Relaxed structures from a DFT study of SiCl4 adsorbed on Ge(100)-(2×1), with one Cl on each dimer atom

They can include metastable forms and reference structures, such as a clean host or a free molecule. Learned potentials proposed many of the starting structures, and made any amorphous part.

A slab (Cl12Ge56H16Si), relaxed in r2SCAN+rVV10 with the first 32 atoms held:
85
Lattice="11.3135 0 0 0 11.3135 0 0 0 32" pbc="T T F"
H 3.676 0.848 5.005
H 9.331 0.846 5
H 4.809 1.98 5.005
H 10.467 1.982 5
H 0.846 3.675 5
H 6.505 3.676 5.005
H 1.982 4.811 5
H 7.637 4.809 5.005
H 3.675 6.503 5
H 9.333 6.505 5.005
H 4.811 7.639 5
H 10.465 7.637 5.005
H 0.848 9.333 5.005
H 6.503 9.331 5
H 1.98 10.465 5.005
H 7.639 10.467 5
Ge 2.828 0 5.937
Ge 8.485 0 5.937
Ge 0 2.828 5.937
Ge 5.657 2.828 5.937
Ge 2.828 5.657 5.937
Ge 8.485 5.657 5.937
Ge 0 8.485 5.937
Ge 5.657 8.485 5.937
Ge 1.414 1.414 7.351
Ge 7.071 1.414 7.351
Ge 4.243 4.243 7.351
Ge 9.899 4.243 7.351
Ge 1.414 7.071 7.351
Ge 7.071 7.071 7.351
Ge 4.243 9.899 7.351
Ge 9.899 9.899 7.351
Ge 11.295 0.018 8.759
Ge 2.808 2.848 8.757
Ge 8.505 2.808 8.757
Ge 0.02 5.637 8.756
Ge 5.637 5.677 8.758
Ge 2.846 8.467 8.758
Ge 8.466 8.505 8.758
Ge 5.676 11.293 8.756
Ge 4.24 1.411 10.091
Ge 7.071 4.242 10.09
Ge 9.902 7.073 10.091
Ge 1.414 9.899 10.099
Ge 9.899 1.414 10.243
Ge 1.413 4.242 10.242
Ge 4.241 7.073 10.243
Ge 7.071 9.9 10.243
Ge 2.829 0.001 11.473
Ge 5.656 2.825 11.459
Ge 8.488 5.657 11.46
Ge -0.001 8.484 11.473
Ge 8.485 0 11.698
Ge 0 2.829 11.698
Ge 2.826 5.658 11.695
Ge 5.655 8.488 11.696
Ge 1.477 1.354 13.015
Ge 7.006 1.48 13.005
Ge 4.306 4.177 12.997
Ge 9.834 4.308 13.005
Ge 7.136 7.008 12.997
Ge 1.351 7.132 13.017
Ge 9.96 9.837 13.015
Ge 4.181 9.963 13.017
Ge 6.174 5.139 14.245
Ge 5.135 0.528 14.266
Ge 3.353 2.312 14.263
Ge 7.961 3.353 14.259
Ge 10.785 6.178 14.266
Ge 9.002 7.961 14.264
Ge 2.306 9.008 14.268
Ge 0.522 10.792 14.267
Cl 5.591 5.722 16.231
Cl 5.657 0.027 16.292
Cl 2.85 2.843 16.286
Cl 8.509 2.804 16.263
Cl 11.287 5.656 16.292
Cl 2.821 8.492 16.292
Cl 8.47 8.464 16.286
Cl 0.005 11.309 16.288
Cl 5.887 3.095 18.912
Cl 8.234 5.436 18.902
Cl 5.12 6.214 19.686
Si 6.548 4.783 19.808
Cl 6.938 4.4 21.754

A slab (Cl12Ge56H16Si), relaxed in r2SCAN+rVV10 with the first 32 atoms held:
85
Lattice="11.3135 0 0 0 11.3135 0 0 0 32" pbc="T T F"
H 3.676 0.848 5.005
H 9.331 0.846 5
H 4.809 1.98 5.005
H 10.467 1.982 5
H 0.846 3.675 5
H 6.505 3.676 5.005
H 1.982 4.811 5
H 7.637 4.809 5.005
H 3.675 6.503 5
H 9.333 6.505 5.005
H 4.811 7.639 5
H 10.465 7.637 5.005
H 0.848 9.333 5.005
H 6.503 9.331 5
H 1.98 10.465 5.005
H 7.639 10.467 5
Ge 2.828 0 5.937
Ge 8.485 0 5.937
Ge 0 2.828 5.937
Ge 5.657 2.828 5.937
Ge 2.828 5.657 5.937
Ge 8.485 5.657 5.937
Ge 0 8.485 5.937
Ge 5.657 8.485 5.937
Ge 1.414 1.414 7.351
Ge 7.071 1.414 7.351
Ge 4.243 4.243 7.351
Ge 9.899 4.243 7.351
Ge 1.414 7.071 7.351
Ge 7.071 7.071 7.351
Ge 4.243 9.899 7.351
Ge 9.899 9.899 7.351
Ge 11.294 0.019 8.759
Ge 2.809 2.847 8.758
Ge 8.504 2.809 8.757
Ge 0.02 5.638 8.756
Ge 5.638 5.676 8.758
Ge 2.847 8.466 8.757
Ge 8.466 8.505 8.758
Ge 5.676 11.295 8.757
Ge 4.243 1.413 10.094
Ge 7.072 4.242 10.094
Ge 9.902 7.071 10.091
Ge 1.415 9.898 10.094
Ge 9.897 1.414 10.243
Ge 1.412 4.243 10.242
Ge 4.242 7.073 10.242
Ge 7.071 9.902 10.243
Ge 5.658 2.828 11.467
Ge 8.491 5.655 11.464
Ge -0.001 8.486 11.469
Ge 2.83 11.31 11.468
Ge 8.484 0.002 11.7
Ge 11.31 2.829 11.697
Ge 2.825 5.659 11.694
Ge 5.656 8.489 11.695
Ge 1.474 1.348 13.003
Ge 7.006 1.48 13.016
Ge 4.301 4.181 13.001
Ge 9.835 4.306 13.016
Ge 7.138 7.011 12.995
Ge 1.351 7.135 13.011
Ge 9.961 9.836 13.011
Ge 4.181 9.963 13.017
Ge 6.174 5.145 14.243
Ge 5.128 0.53 14.268
Ge 3.342 2.31 14.252
Ge 7.954 3.359 14.268
Ge 10.792 6.18 14.267
Ge 9.004 7.962 14.263
Ge 2.306 9.006 14.269
Ge 0.522 10.791 14.264
Cl 5.655 5.725 16.246
Cl 5.634 0.031 16.299
Cl 11.311 0.008 16.281
Cl 2.804 2.845 16.262
Cl 8.449 2.861 16.301
Cl 0.003 5.662 16.289
Cl 2.82 8.474 16.289
Cl 8.476 8.483 16.282
Cl 2.945 5.447 18.787
Cl 5.323 3.147 18.976
Si 4.571 4.822 19.821
Cl 5.972 6.282 19.799
Cl 4.038 4.429 21.731

A slab (Cl12Ge56H16Si), relaxed in r2SCAN+rVV10 with the first 32 atoms held:
85
Lattice="11.3135 0 0 0 11.3135 0 0 0 32" pbc="T T F"
H 3.676 0.848 5.005
H 9.331 0.846 5
H 4.809 1.98 5.005
H 10.467 1.982 5
H 0.846 3.675 5
H 6.505 3.676 5.005
H 1.982 4.811 5
H 7.637 4.809 5.005
H 3.675 6.503 5
H 9.333 6.505 5.005
H 4.811 7.639 5
H 10.465 7.637 5.005
H 0.848 9.333 5.005
H 6.503 9.331 5
H 1.98 10.465 5.005
H 7.639 10.467 5
Ge 2.828 0 5.937
Ge 8.485 0 5.937
Ge 0 2.828 5.937
Ge 5.657 2.828 5.937
Ge 2.828 5.657 5.937
Ge 8.485 5.657 5.937
Ge 0 8.485 5.937
Ge 5.657 8.485 5.937
Ge 1.414 1.414 7.351
Ge 7.071 1.414 7.351
Ge 4.243 4.243 7.351
Ge 9.899 4.243 7.351
Ge 1.414 7.071 7.351
Ge 7.071 7.071 7.351
Ge 4.243 9.899 7.351
Ge 9.899 9.899 7.351
Ge 11.294 0.019 8.758
Ge 2.809 2.848 8.758
Ge 8.505 2.809 8.757
Ge 0.019 5.637 8.756
Ge 5.637 5.676 8.758
Ge 2.848 8.466 8.756
Ge 8.466 8.505 8.758
Ge 5.676 11.293 8.756
Ge 4.242 1.411 10.091
Ge 7.072 4.241 10.093
Ge 9.901 7.071 10.093
Ge 1.415 9.899 10.094
Ge 9.899 1.416 10.243
Ge 1.412 4.243 10.242
Ge 4.24 7.072 10.242
Ge 7.071 9.902 10.242
Ge 2.828 0.001 11.469
Ge 5.658 2.822 11.464
Ge 8.487 5.656 11.466
Ge 0.004 8.483 11.467
Ge 8.485 0.003 11.696
Ge -0.001 2.83 11.7
Ge 2.824 5.658 11.695
Ge 5.654 8.488 11.693
Ge 1.478 1.352 13.011
Ge 7.008 1.478 13.014
Ge 4.303 4.176 12.995
Ge 9.834 4.308 13.015
Ge 7.134 7.012 12.999
Ge 1.351 7.133 13.016
Ge 9.966 9.839 13.002
Ge 4.179 9.963 13.01
Ge 6.17 5.139 14.241
Ge 5.134 0.521 14.267
Ge 3.353 2.309 14.263
Ge 7.955 3.359 14.266
Ge 10.783 6.186 14.267
Ge 9.003 7.972 14.252
Ge 2.308 9.008 14.268
Ge 0.523 10.791 14.263
Cl 5.598 5.662 16.246
Cl 11.308 0.003 16.28
Cl 2.833 2.838 16.282
Cl 8.453 2.862 16.298
Cl 11.287 5.677 16.297
Cl 2.838 8.492 16.288
Cl 8.464 8.516 16.26
Cl 5.651 11.309 16.288
Cl 8.371 5.898 18.876
Cl 5.949 8.158 18.899
Cl 5.316 5.046 19.803
Si 6.7 6.521 19.827
Cl 7.149 6.99 21.742

A slab (Cl12Ge56H16Si), relaxed in r2SCAN+rVV10 with the first 32 atoms held:
85
Lattice="11.3135 0 0 0 11.3135 0 0 0 32" pbc="T T F"
H 3.676 0.848 5.005
H 9.331 0.846 5
H 4.809 1.98 5.005
H 10.467 1.982 5
H 0.846 3.675 5
H 6.505 3.676 5.005
H 1.982 4.811 5
H 7.637 4.809 5.005
H 3.675 6.503 5
H 9.333 6.505 5.005
H 4.811 7.639 5
H 10.465 7.637 5.005
H 0.848 9.333 5.005
H 6.503 9.331 5
H 1.98 10.465 5.005
H 7.639 10.467 5
Ge 2.828 0 5.937
Ge 8.485 0 5.937
Ge 0 2.828 5.937
Ge 5.657 2.828 5.937
Ge 2.828 5.657 5.937
Ge 8.485 5.657 5.937
Ge 0 8.485 5.937
Ge 5.657 8.485 5.937
Ge 1.414 1.414 7.351
Ge 7.071 1.414 7.351
Ge 4.243 4.243 7.351
Ge 9.899 4.243 7.351
Ge 1.414 7.071 7.351
Ge 7.071 7.071 7.351
Ge 4.243 9.899 7.351
Ge 9.899 9.899 7.351
Ge 11.294 0.019 8.758
Ge 2.809 2.848 8.758
Ge 8.505 2.809 8.757
Ge 0.019 5.638 8.757
Ge 5.638 5.676 8.758
Ge 2.848 8.466 8.756
Ge 8.466 8.504 8.759
Ge 5.676 11.293 8.756
Ge 4.242 1.411 10.091
Ge 7.072 4.241 10.093
Ge 9.9 7.07 10.094
Ge 1.416 9.899 10.093
Ge 9.899 1.416 10.243
Ge 1.411 4.243 10.242
Ge 4.241 7.072 10.242
Ge 7.071 9.901 10.242
Ge 2.828 0 11.468
Ge 5.658 2.822 11.464
Ge 8.486 5.656 11.467
Ge 0.004 8.483 11.467
Ge 8.485 0.003 11.697
Ge 11.312 2.83 11.7
Ge 2.825 5.657 11.695
Ge 5.654 8.488 11.694
Ge 1.478 1.352 13.011
Ge 7.008 1.478 13.015
Ge 4.303 4.176 12.995
Ge 9.834 4.307 13.015
Ge 7.133 7.012 13.002
Ge 1.351 7.133 13.016
Ge 9.966 9.839 13.002
Ge 4.179 9.963 13.011
Ge 6.17 5.139 14.244
Ge 5.134 0.522 14.266
Ge 3.352 2.309 14.263
Ge 7.955 3.359 14.267
Ge 10.784 6.185 14.267
Ge 9.005 7.971 14.252
Ge 2.308 9.008 14.268
Ge 0.522 10.791 14.263
Cl 5.593 5.654 16.25
Cl 11.307 0.003 16.28
Cl 2.829 2.837 16.281
Cl 8.455 2.863 16.3
Cl 11.283 5.679 16.299
Cl 2.839 8.492 16.288
Cl 8.473 8.51 16.262
Cl 5.652 11.312 16.288
Cl 5.859 8.376 18.762
Cl 8.169 6.011 18.996
Cl 5.034 5.362 19.819
Si 6.487 6.769 19.823
Cl 6.87 7.337 21.725
